Relaxed surfaces of TiBe (Pm-3m)

Miller indices refer to the conventional cell with roughly a = 2.9 Å. A slab's termination, or an adsorbate's site, needn't be the most stable one. Unless it was free, the lattice is the bulk crystal's, which may come from another functional.

A (100) slab (5 Be and 5 Ti atoms), relaxed in PBEsol with the first 4 atoms held:
10
Lattice="2.906 0 0 0 2.906 0 0 0 27.7768" pbc="T T F"
Ti 0 0 11.709
Be 1.453 1.453 13.162
Ti 0 0 14.615
Be 1.453 1.453 16.068
Be 1.453 1.453 7.29
Ti 0 0 8.72
Be 1.453 1.453 10.237
Ti 0 0 17.51
Be 1.453 1.453 18.999
Ti 0 0 20.42

A (110) slab (8 Be and 8 Ti atoms), relaxed in PBEsol:
16
Lattice="2.906 0 0 0 4.1096 0 0 0 29.0837" pbc="T T F"
Ti 0 0 7.219
Be 1.453 2.055 7.483
Be 1.453 0 9.263
Ti 0 2.055 9.457
Ti 0 0 11.416
Be 1.453 2.055 11.527
Be 1.453 0 13.458
Ti 0 2.055 13.539
Ti 0 0 15.544
Be 1.453 2.055 15.626
Be 1.453 0 17.556
Ti 0 2.055 17.668
Ti 0 0 19.626
Be 1.453 2.055 19.821
Be 1.453 0 21.601
Ti 0 2.055 21.865

A (111) slab (18 Be and 18 Ti atoms), relaxed in PBEsol:
36
Lattice="4.1096 0 0 0 7.1181 0 0 0 29.7998" pbc="T T F"
Be 0 7.082 7.652
Ti 2.055 5.65 8.219
Ti 0 2.49 8.273
Be 2.055 0.996 8.629
Be 0 4.805 9.073
Ti 2.055 3.426 9.829
Ti 0 0.102 9.894
Be 2.055 5.868 10.657
Be 0 2.431 10.786
Ti 2.055 1.151 11.52
Ti 0 4.78 11.565
Be 2.055 3.542 12.344
Be 0 0.017 12.407
Ti 0 2.379 13.226
Ti 2.055 5.928 13.223
Be 2.055 1.187 14.047
Be 0 4.747 14.069
Ti 0 0 14.9
Ti 2.055 3.559 14.9
Be 0 2.371 15.73
Be 2.055 5.931 15.753
Ti 2.055 1.19 16.577
Ti 0 4.74 16.573
Be 0 7.102 17.393
Be 2.055 3.576 17.456
Ti 0 2.338 18.235
Ti 2.055 5.967 18.279
Be 0 4.687 19.014
Be 2.055 1.25 19.142
Ti 0 7.016 19.906
Ti 2.055 3.692 19.971
Be 0 2.313 20.726
Be 2.055 6.122 21.171
Ti 0 4.628 21.527
Ti 2.055 1.468 21.581
Be 0 0.036 22.147

A (210) slab (24 Be and 24 Ti atoms), relaxed in PBEsol:
48
Lattice="2.906 0 0 0 12.9958 0 0 0 30.295" pbc="T T F"
Be 1.453 12.147 7.467
Ti 0 1.297 7.963
Ti 0 7.866 8.163
Be 1.453 9.913 8.435
Be 1.453 3.098 8.79
Ti 0 5.09 9.096
Ti 0 11.679 9.314
Be 1.453 0.694 9.903
Be 1.453 7.004 9.977
Ti 0 9.1 10.523
Ti 0 2.601 10.689
Be 1.453 4.63 11.1
Be 1.453 11.021 11.302
Ti 0 0.003 11.883
Ti 0 6.507 11.914
Be 1.453 8.467 12.496
Be 1.453 1.929 12.627
Ti 0 3.93 13.156
Ti 0 10.378 13.219
Be 1.453 12.353 13.814
Be 1.453 5.855 13.885
Ti 0 1.29 14.52
Ti 0 7.815 14.485
Be 1.453 3.253 15.088
Be 1.453 9.743 15.207
Ti 0 5.181 15.81
Ti 0 11.706 15.775
Be 1.453 7.141 16.41
Be 1.453 0.643 16.481
Ti 0 2.617 17.076
Ti 0 9.066 17.139
Be 1.453 11.066 17.668
Be 1.453 4.529 17.798
Ti 0 6.489 18.381
Ti 0 12.993 18.412
Be 1.453 1.975 18.993
Be 1.453 8.366 19.195
Ti 0 10.394 19.606
Ti 0 3.896 19.772
Be 1.453 5.992 20.318
Be 1.453 12.301 20.392
Ti 0 1.317 20.981
Ti 0 7.906 21.199
Be 1.453 9.898 21.504
Be 1.453 3.083 21.86
Ti 0 5.13 22.132
Ti 0 11.699 22.332
Be 1.453 0.848 22.828

A (211) slab (13 Be and 13 Ti atoms), relaxed in PBEsol:
26
Lattice="4.1096 0 0 0 5.0333 0 0 0 28.9362" pbc="T T F"
Ti 0 0.07 7.394
Be 0 2.537 7.69
Be 2.055 1.118 8.374
Ti 2.055 3.572 8.462
Be 0 3.993 9.703
Ti 0 1.485 9.791
Be 2.055 2.528 10.78
Ti 2.055 5.01 10.93
Ti 0 3.363 12.09
Be 0 0.835 12.156
Ti 2.055 1.723 13.232
Be 2.055 4.23 13.331
Ti 0 0 14.468
Be 0 2.517 14.468
Be 2.055 0.803 15.606
Ti 2.055 3.31 15.704
Ti 0 1.67 16.846
Be 0 4.199 16.78
Ti 2.055 0.023 18.007
Be 2.055 2.505 18.156
Ti 0 3.548 19.145
Be 0 1.041 19.234
Ti 2.055 1.462 20.474
Be 2.055 3.915 20.563
Be 0 2.496 21.246
Ti 0 4.963 21.542

A (310) slab (15 Be and 15 Ti atoms), relaxed in PBEsol:
30
Lattice="2.906 0 0 0 9.1894 0 0 0 27.5652" pbc="T T F"
Be 1.453 4.294 7.32
Ti 0 9.148 7.553
Be 1.453 1.975 8.077
Ti 0 6.317 8.231
Ti 0 3.656 9.119
Be 1.453 8.156 9.26
Ti 0 0.941 10.047
Be 1.453 5.518 10.101
Be 1.453 2.766 11.016
Ti 0 7.342 11.079
Be 1.453 0.014 11.91
Ti 0 4.59 11.932
Ti 0 1.839 12.84
Be 1.453 6.406 12.9
Be 1.453 3.676 13.783
Ti 0 8.27 13.783
Be 1.453 0.946 14.665
Ti 0 5.512 14.725
Ti 0 2.762 15.633
Be 1.453 7.337 15.655
Ti 0 0.01 16.486
Be 1.453 4.586 16.55
Be 1.453 1.833 17.464
Ti 0 6.411 17.518
Be 1.453 8.385 18.305
Ti 0 3.696 18.446
Ti 0 1.035 19.334
Be 1.453 5.376 19.488
Ti 0 7.393 20.013
Be 1.453 3.057 20.246

A (221) slab (30 Be and 30 Ti atoms), relaxed in PBEsol:
60
Lattice="6.4979 0 0 -2.5992 7.7975 0 0 0 29.2298" pbc="T T F"
Be 0.831 0.35 7.642
Ti 1.161 2.768 7.959
Ti -0.047 6.382 7.994
Be 3.007 1.1 8.323
Be 2.05 5.044 8.522
Ti 4.019 3.454 8.705
Ti 2.542 7.484 8.673
Be 4.335 5.889 9.106
Be 5.85 1.903 9.237
Ti -0.094 4.361 9.774
Ti 1.277 0.376 9.881
Be 1.996 2.879 10.225
Be 0.774 6.698 10.293
Ti 3.895 1.321 10.723
Ti 2.675 5.196 10.815
Be 4.523 3.64 11.214
Be 3.152 7.573 11.179
Ti 0.022 2.175 11.666
Ti -1.285 6.067 11.672
Be 1.976 0.66 12.229
Be 0.671 4.558 12.17
Ti 2.575 3.018 12.715
Ti 1.269 6.928 12.728
Be 4.561 1.524 13.165
Be 3.267 5.421 13.217
Ti 0.002 0.002 13.595
Ti -1.292 3.901 13.593
Be 0.6 2.366 14.118
Be -0.705 6.264 14.13
Ti 2.599 0.866 14.615
Ti 1.3 4.765 14.615
Be 3.304 3.266 15.1
Be 1.999 7.164 15.111
Ti 5.197 1.731 15.635
Ti 3.891 5.629 15.637
Be -0.668 4.109 16.012
Be 0.637 0.209 16.065
Ti 1.331 2.602 16.502
Ti 0.024 6.512 16.515
Be 3.223 1.073 17.001
Be 1.928 4.972 17.06
Ti 3.884 3.463 17.558
Ti 2.578 7.355 17.564
Be -1.924 5.89 18.016
Be -0.553 1.957 18.051
Ti -0.076 4.334 18.415
Ti 1.303 0.412 18.507
Be 1.826 2.832 18.936
Be 0.603 6.651 19.005
Ti 3.921 1.357 19.349
Ti 2.693 5.169 19.456
Be 3.247 7.627 19.993
Be 4.762 3.641 20.123
Ti -1.42 6.076 20.525
Ti 0.057 2.046 20.557
Be 0.549 4.486 20.708
Be 2.191 0.633 20.907
Ti 2.646 3.148 21.236
Ti 1.439 6.763 21.271
Be 4.367 1.383 21.588

A (100) slab (20 Be and 20 Ti atoms), relaxed in PBEsol:
40
Lattice="2.906 0 0 0 11.6238 0 0 0 29.2298" pbc="T T F"
Be 1.453 7.515 7.325
Be 1.453 9.92 7.325
Ti 0 2.906 8.825
Ti 0 5.851 8.77
Ti 0 8.718 8.796
Ti 0 11.585 8.77
Be 1.453 1.457 10.207
Be 1.453 4.355 10.207
Be 1.453 7.235 10.272
Be 1.453 10.201 10.272
Ti 0 0.027 11.724
Ti 0 2.906 11.716
Ti 0 5.784 11.724
Ti 0 8.718 11.701
Be 1.453 1.47 13.177
Be 1.453 4.342 13.177
Be 1.453 7.257 13.15
Be 1.453 10.179 13.15
Ti 0 0 14.615
Ti 0 2.906 14.636
Ti 0 5.812 14.615
Ti 0 8.718 14.594
Be 1.453 1.445 16.08
Be 1.453 4.367 16.08
Be 1.453 7.282 16.053
Be 1.453 10.154 16.053
Ti 0 2.906 17.529
Ti 0 5.839 17.506
Ti 0 8.718 17.514
Ti 0 11.596 17.506
Be 1.453 1.423 18.957
Be 1.453 4.389 18.957
Be 1.453 7.269 19.023
Be 1.453 10.167 19.023
Ti 0 2.906 20.434
Ti 0 8.718 20.404
Ti 0 0.039 20.46
Ti 0 5.773 20.46
Be 1.453 1.703 21.904
Be 1.453 4.109 21.904
